Relaxed structures: Amm2 BaTiO3(100) on F-43m SiC(110)

5 cells of BaTiO3(100) on 6 of SiC(110), with [031] along [001]; the film is strained by +2.7% and −2.9% in the plane and +0.5% along its normal. The learned potential PET-MAD placed the film on the substrate, for up to three pairs of terminations. DFT then relaxed up to 6 Å on each side of the interface, with the rest of the substrate held and the rest of the film rigid, and the same atoms of each slab alone.

The strained slab of Amm2 BaTiO3(100) alone (25 Ba, 75 O and 25 Ti atoms), relaxed in r2SCAN+rVV10:
125
Lattice="0 8.7007 0 -9.2285 0 0 0 0 32" pbc="T T F"
O -5.202 0.498 7.058
O -8.011 1.332 7.1
O -1.51 2.239 7.057
O -4.321 3.071 7.099
O -7.047 3.979 7.058
O -0.628 4.812 7.1
O -3.356 5.718 7.057
O -6.166 6.551 7.1
O -8.893 7.46 7.057
O -2.475 8.292 7.1
Ti -0.337 0.474 7.195
Ti -5.875 2.212 7.195
Ti -2.183 3.955 7.195
Ti -7.721 5.693 7.195
Ti -4.029 7.434 7.195
Ba -3.2 1.355 8.99
Ba -8.738 3.095 8.991
Ba -5.046 4.835 8.989
Ba -1.355 6.576 8.99
Ba -6.892 8.315 8.99
O -0.513 0.489 9.072
O -6.05 2.228 9.072
O -2.358 3.969 9.071
O -7.896 5.709 9.072
O -4.204 7.449 9.072
O -5.147 0.488 11.066
Ti -0.331 0.478 11.082
O -7.949 1.331 11.068
Ti -5.868 2.218 11.082
O -1.456 2.228 11.066
O -4.258 3.071 11.068
O -6.993 3.968 11.066
Ti -2.177 3.958 11.082
O -0.567 4.811 11.068
Ti -7.714 5.698 11.082
O -3.302 5.708 11.066
O -6.104 6.551 11.068
O -8.839 7.449 11.066
Ti -4.022 7.438 11.082
O -2.412 8.291 11.068
O -0.506 0.493 13.051
Ba -3.19 1.351 13.051
O -6.043 2.233 13.051
Ba -8.727 3.091 13.051
O -2.351 3.973 13.051
Ba -5.035 4.831 13.051
O -7.888 5.713 13.051
Ba -1.344 6.571 13.051
O -4.197 7.453 13.051
Ba -6.881 8.311 13.051
O -5.159 0.493 15.046
Ti -0.327 0.465 15.046
O -7.947 1.347 15.047
Ti -5.864 2.205 15.046
O -1.468 2.233 15.046
O -4.255 3.087 15.047
Ti -2.173 3.945 15.046
O -7.005 3.973 15.046
O -0.564 4.828 15.047
Ti -7.71 5.685 15.046
O -3.313 5.713 15.046
O -6.101 6.568 15.047
Ti -4.018 7.426 15.046
O -8.851 7.453 15.046
O -2.41 8.308 15.047
O -0.506 0.493 17.043
Ba -3.19 1.351 17.042
O -6.043 2.233 17.043
Ba -8.727 3.091 17.042
O -2.351 3.973 17.043
Ba -5.035 4.831 17.042
O -7.888 5.713 17.043
Ba -1.344 6.571 17.042
O -4.197 7.453 17.043
Ba -6.881 8.311 17.042
O -5.159 0.493 19.037
Ti -0.327 0.465 19.038
O -7.947 1.347 19.039
Ti -5.864 2.205 19.038
O -1.468 2.233 19.037
O -4.255 3.087 19.039
Ti -2.173 3.945 19.038
O -7.005 3.973 19.037
O -0.564 4.828 19.039
Ti -7.71 5.685 19.038
O -3.313 5.713 19.037
O -6.101 6.568 19.039
Ti -4.018 7.426 19.038
O -8.851 7.453 19.037
O -2.41 8.308 19.039
O -0.507 0.491 21.014
Ba -3.191 1.356 21.01
O -6.045 2.231 21.014
Ba -8.728 3.096 21.01
O -2.353 3.971 21.014
Ba -5.037 4.836 21.01
O -7.89 5.711 21.014
Ba -1.345 6.576 21.01
O -4.199 7.451 21.014
Ba -6.882 8.316 21.01
O -5.122 0.484 23.037
O -1.431 2.224 23.037
O -6.968 3.965 23.037
O -3.277 5.705 23.037
O -8.814 7.445 23.037
Ti -0.372 0.494 23.059
O -7.917 1.34 23.056
Ti -5.909 2.234 23.059
O -4.225 3.08 23.056
Ti -2.217 3.974 23.059
O -0.534 4.82 23.056
Ti -7.754 5.714 23.059
O -6.071 6.56 23.056
Ti -4.063 7.454 23.059
O -2.38 8.3 23.056
Ba -3.177 1.355 24.918
Ba -8.714 3.095 24.918
Ba -5.023 4.835 24.918
Ba -1.331 6.575 24.918
Ba -6.868 8.316 24.918
O -0.519 0.489 24.956
O -6.056 2.23 24.956
O -2.365 3.97 24.956
O -7.902 5.71 24.956
O -4.21 7.45 24.956

The interface (25 Ba, 72 C, 75 O, 72 Si and 25 Ti atoms), relaxed in r2SCAN+rVV10:
269
Lattice="0 8.7007 0 -9.2285 0 0 0 0 51.2" pbc="T T F"
C -6.155 1.129 6.631
C -3.079 1.129 6.631
C -0.002 1.129 6.631
C -6.155 5.479 6.631
C -3.079 5.479 6.631
C -0.002 5.479 6.631
Si -7.694 1.952 6.868
Si -4.618 1.952 6.868
Si -1.542 1.952 6.868
Si -7.694 6.303 6.868
Si -4.618 6.303 6.868
Si -1.542 6.303 6.868
Si -6.154 0.003 8.1
Si -3.077 0.003 8.1
Si -0.001 0.003 8.1
C -7.692 3.291 8.137
C -4.616 3.291 8.137
C -1.54 3.291 8.137
Si -6.154 4.353 8.1
Si -3.077 4.353 8.1
Si -0.001 4.353 8.1
C -7.692 7.641 8.137
C -4.616 7.641 8.137
C -1.54 7.641 8.137
C -6.154 1.085 9.682
C -3.078 1.085 9.682
C -0.002 1.085 9.682
Si -7.692 2.173 9.708
Si -4.616 2.173 9.708
Si -1.539 2.173 9.708
C -6.154 5.435 9.682
C -3.078 5.435 9.682
C -0.002 5.435 9.682
Si -7.692 6.523 9.708
Si -4.616 6.523 9.708
Si -1.539 6.523 9.708
Si -6.153 0.003 11.222
Si -3.077 0.003 11.222
Si -0.001 0.003 11.222
C -7.692 3.267 11.226
C -4.616 3.267 11.226
C -1.54 3.267 11.226
Si -6.153 4.353 11.222
Si -3.077 4.353 11.222
Si -0.001 4.353 11.222
C -7.692 7.617 11.226
C -4.616 7.617 11.226
C -1.54 7.617 11.226
C -6.152 1.088 12.761
C -3.076 1.088 12.761
C 0 1.088 12.761
Si -7.69 2.175 12.761
Si -4.614 2.175 12.761
Si -1.538 2.175 12.761
C -6.152 5.438 12.761
C -3.076 5.438 12.761
C 0 5.438 12.761
Si -7.69 6.526 12.761
Si -4.614 6.526 12.761
Si -1.538 6.526 12.761
Si -6.152 0 14.299
Si -3.076 0 14.299
Si 0 0 14.299
C -7.69 3.263 14.299
C -4.614 3.263 14.299
C -1.538 3.263 14.299
Si -6.152 4.35 14.299
Si -3.076 4.35 14.299
Si 0 4.35 14.299
C -7.69 7.613 14.299
C -4.614 7.613 14.299
C -1.538 7.613 14.299
C -6.152 1.088 15.837
C -3.076 1.088 15.837
C 0 1.088 15.837
Si -7.69 2.175 15.837
Si -4.614 2.175 15.837
Si -1.538 2.175 15.837
C -6.152 5.438 15.837
C -3.076 5.438 15.837
C 0 5.438 15.837
Si -7.69 6.526 15.837
Si -4.614 6.526 15.837
Si -1.538 6.526 15.837
Si -6.152 0 17.375
Si -3.076 0 17.375
Si 0 0 17.375
C -7.69 3.263 17.375
C -4.614 3.263 17.375
C -1.538 3.263 17.375
Si -6.152 4.35 17.375
Si -3.076 4.35 17.375
Si 0 4.35 17.375
C -7.69 7.613 17.375
C -4.614 7.613 17.375
C -1.538 7.613 17.375
C -6.153 1.089 18.919
C -3.075 1.091 18.914
C 0 1.094 18.913
Si -7.689 2.18 18.919
Si -4.615 2.178 18.918
Si -1.538 2.182 18.921
C -6.152 5.443 18.915
C -3.077 5.442 18.913
C 0.001 5.439 18.92
Si -7.691 6.53 18.921
Si -4.615 6.532 18.921
Si -1.537 6.528 18.919
Si -6.151 4.344 20.44
Si -3.08 4.345 20.437
Si -3.073 8.693 20.439
Si -0.001 8.696 20.436
C -7.688 3.255 20.46
C -4.616 3.251 20.457
C -1.54 3.259 20.463
Si -9.227 4.343 20.454
C -7.692 7.607 20.46
C -4.615 7.608 20.463
C -1.534 7.604 20.457
Si -6.153 8.693 20.453
C -6.154 1.098 22.027
C -3.071 1.11 22.005
C -0.002 1.127 21.995
Si -7.684 2.178 22.041
Si -4.614 2.17 22.045
C -9.222 5.453 22.023
C -6.157 5.468 22.009
C -3.079 5.478 21.992
Si -7.699 6.535 22.049
Si -1.53 6.526 22.045
Si -1.538 2.194 22.055
Si -4.62 6.539 22.052
Si -6.151 4.125 23.272
Si -3.078 4.157 23.262
Si -3.071 8.475 23.272
Si -0.007 8.509 23.266
Si -9.209 4.162 23.361
Si -6.167 8.493 23.358
C -7.68 3.265 23.544
C -4.604 3.293 23.512
C -1.538 3.315 23.541
C -7.715 7.636 23.546
C -1.53 7.637 23.531
C -4.617 7.636 23.561
O -1.159 1.233 26.638
Ba -7.533 2.192 26.593
O -8.584 4.757 26.576
Ba -5.647 5.689 26.616
Ba -0.164 7.335 26.59
O -6.652 8.311 26.608
Ba -3.85 0.408 26.676
O -4.876 3.045 26.688
Ba -1.997 3.835 26.669
O -3.013 6.471 26.668
O -8.558 0.42 28.534
Ti -1.006 1.247 28.51
O -3.039 2.169 28.547
Ti -4.722 3.023 28.527
O -0.237 3.017 28.542
O -6.747 3.925 28.525
Ti -8.412 4.76 28.508
O -7.621 6.511 28.503
Ti -2.857 6.478 28.525
O -4.893 7.401 28.533
Ti -6.572 8.26 28.508
O -5.778 1.293 28.584
O -3.936 4.775 28.592
O -1.179 5.645 28.55
O -2.086 8.241 28.573
Ba -3.848 0.414 30.567
O -1.151 1.275 30.585
Ba -7.545 2.158 30.563
O -4.867 3.022 30.602
Ba -2.002 3.886 30.567
O -8.537 4.764 30.56
Ba -5.698 5.642 30.562
O -3.008 6.499 30.596
Ba -0.156 7.373 30.563
O -6.705 8.234 30.578
O -8.605 0.422 32.549
O -5.817 1.276 32.547
Ti -0.985 1.304 32.548
O -3.068 2.162 32.549
Ti -4.676 3.044 32.548
O -0.28 3.016 32.547
O -6.759 3.902 32.549
Ti -8.368 4.784 32.548
O -3.972 4.756 32.547
O -1.222 5.642 32.549
O -7.663 6.497 32.547
Ti -2.831 6.524 32.548
O -4.914 7.382 32.549
O -2.126 8.237 32.547
Ti -6.522 8.265 32.548
Ba -3.848 0.418 34.544
O -1.164 1.276 34.544
Ba -7.539 2.158 34.544
O -4.855 3.016 34.544
Ba -2.002 3.898 34.544
O -8.547 4.757 34.544
Ba -5.694 5.639 34.544
O -3.01 6.497 34.544
Ba -0.157 7.379 34.544
O -6.701 8.237 34.544
O -8.605 0.422 36.54
O -5.817 1.276 36.539
Ti -0.985 1.304 36.539
O -3.068 2.162 36.54
Ti -4.676 3.044 36.539
O -0.28 3.016 36.539
O -6.759 3.902 36.54
Ti -8.368 4.784 36.539
O -3.972 4.756 36.539
O -1.222 5.642 36.54
O -7.663 6.497 36.539
Ti -2.831 6.524 36.539
O -4.914 7.382 36.54
O -2.126 8.237 36.539
Ti -6.522 8.265 36.539
Ba -3.848 0.418 38.535
O -1.164 1.276 38.535
Ba -7.539 2.158 38.535
O -4.855 3.016 38.535
Ba -2.002 3.898 38.535
O -8.547 4.757 38.535
Ba -5.694 5.639 38.535
O -3.01 6.497 38.535
Ba -0.157 7.379 38.535
O -6.701 8.237 38.535
O -8.61 0.438 40.519
O -5.808 1.279 40.519
Ti -0.989 1.294 40.504
O -3.073 2.178 40.519
Ti -4.68 3.034 40.504
O -0.271 3.019 40.519
O -6.765 3.918 40.519
Ti -8.372 4.774 40.504
O -3.962 4.759 40.519
O -1.228 5.658 40.519
O -7.654 6.499 40.519
Ti -2.834 6.514 40.504
O -4.919 7.398 40.519
O -2.116 8.239 40.519
Ti -6.526 8.255 40.504
O -1.172 1.282 42.51
O -4.863 3.022 42.51
O -8.555 4.763 42.51
O -3.018 6.503 42.51
O -6.709 8.243 42.51
Ba -3.855 0.415 42.591
Ba -7.546 2.155 42.591
Ba -2.009 3.895 42.591
Ba -5.7 5.636 42.591
Ba -0.163 7.376 42.591
Ti -0.991 1.298 44.392
Ti -4.683 3.038 44.392
Ti -8.374 4.778 44.392
Ti -2.837 6.518 44.392
Ti -6.529 8.258 44.392
O -8.669 0.436 44.492
O -5.859 1.27 44.538
O -3.132 2.176 44.492
O -0.322 3.01 44.538
O -6.823 3.917 44.492
O -4.013 4.75 44.538
O -1.286 5.657 44.492
O -7.705 6.49 44.538
O -4.977 7.397 44.492
O -2.168 8.23 44.538

The strained slab of Amm2 BaTiO3(100) alone (25 Ba, 75 O and 25 Ti atoms), relaxed in r2SCAN+rVV10:
125
Lattice="0 8.7007 0 -9.2285 0 0 0 0 32" pbc="T T F"
O -1.172 1.276 7.042
O -4.864 3.015 7.042
O -8.556 4.756 7.042
O -3.018 6.495 7.042
O -6.709 8.235 7.042
Ba -3.836 0.407 7.082
Ba -7.529 2.146 7.083
Ba -1.991 3.888 7.083
Ba -5.682 5.627 7.082
Ba -0.146 7.367 7.083
O -8.575 0.427 8.948
Ti -1.026 1.27 8.941
O -3.038 2.167 8.948
Ti -4.718 3.01 8.94
O -6.73 3.908 8.948
Ti -8.409 4.75 8.941
O -1.193 5.648 8.949
Ti -2.872 6.49 8.941
O -4.884 7.388 8.948
Ti -6.563 8.23 8.94
O -5.781 1.281 8.963
O -0.244 3.022 8.963
O -3.936 4.762 8.963
O -7.627 6.502 8.964
O -2.09 8.242 8.963
Ba -3.85 0.409 10.992
O -1.164 1.273 10.98
Ba -7.541 2.148 10.992
O -4.855 3.013 10.98
Ba -2.004 3.889 10.992
O -8.546 4.753 10.98
Ba -5.696 5.629 10.992
O -3.01 6.493 10.98
Ba -0.158 7.369 10.992
O -6.701 8.233 10.98
O -8.606 0.416 12.964
O -5.819 1.271 12.962
Ti -0.986 1.299 12.963
O -3.069 2.156 12.964
Ti -4.678 3.039 12.963
O -0.282 3.011 12.962
O -6.761 3.896 12.964
Ti -8.369 4.779 12.963
O -3.973 4.751 12.962
O -1.224 5.637 12.964
O -7.664 6.491 12.962
Ti -2.832 6.519 12.963
O -4.915 7.377 12.964
O -2.127 8.231 12.962
Ti -6.524 8.259 12.963
Ba -3.849 0.413 14.959
O -1.165 1.271 14.959
Ba -7.541 2.153 14.959
O -4.856 3.011 14.959
Ba -2.004 3.893 14.959
O -8.548 4.751 14.959
Ba -5.695 5.633 14.959
O -3.011 6.491 14.959
Ba -0.158 7.373 14.959
O -6.702 8.231 14.959
O -8.606 0.416 16.955
O -5.819 1.271 16.954
Ti -0.986 1.299 16.954
O -3.069 2.156 16.955
Ti -4.678 3.039 16.954
O -0.282 3.011 16.954
O -6.761 3.896 16.955
Ti -8.369 4.779 16.954
O -3.973 4.751 16.954
O -1.224 5.637 16.955
O -7.664 6.491 16.954
Ti -2.832 6.519 16.954
O -4.915 7.377 16.955
O -2.127 8.231 16.954
Ti -6.524 8.259 16.954
Ba -3.849 0.413 18.95
O -1.165 1.271 18.951
Ba -7.541 2.153 18.95
O -4.856 3.011 18.951
Ba -2.004 3.893 18.95
O -8.548 4.751 18.951
Ba -5.695 5.633 18.95
O -3.011 6.491 18.951
Ba -0.158 7.373 18.95
O -6.702 8.231 18.951
O -8.612 0.432 20.934
O -5.809 1.273 20.934
Ti -0.99 1.288 20.919
O -3.075 2.172 20.934
Ti -4.681 3.029 20.919
O -0.272 3.013 20.934
O -6.766 3.913 20.934
Ti -8.373 4.769 20.919
O -3.963 4.754 20.934
O -1.229 5.653 20.934
O -7.655 6.494 20.934
Ti -2.836 6.509 20.919
O -4.92 7.393 20.934
Ti -6.527 8.249 20.919
O -2.118 8.234 20.934
O -1.173 1.277 22.925
O -4.865 3.017 22.925
O -8.556 4.757 22.925
O -3.019 6.497 22.925
O -6.71 8.237 22.925
Ba -3.856 0.41 23.006
Ba -7.547 2.15 23.006
Ba -2.01 3.89 23.006
Ba -5.702 5.63 23.006
Ba -0.165 7.37 23.006
Ti -0.993 1.292 24.807
Ti -4.684 3.032 24.807
Ti -8.376 4.772 24.807
Ti -2.838 6.512 24.807
Ti -6.53 8.252 24.807
O -8.67 0.431 24.907
O -3.133 2.171 24.907
O -6.824 3.911 24.907
O -1.287 5.651 24.907
O -4.979 7.391 24.907
O -5.86 1.264 24.953
O -0.323 3.004 24.953
O -4.015 4.744 24.953
O -7.706 6.485 24.953
O -2.169 8.225 24.953
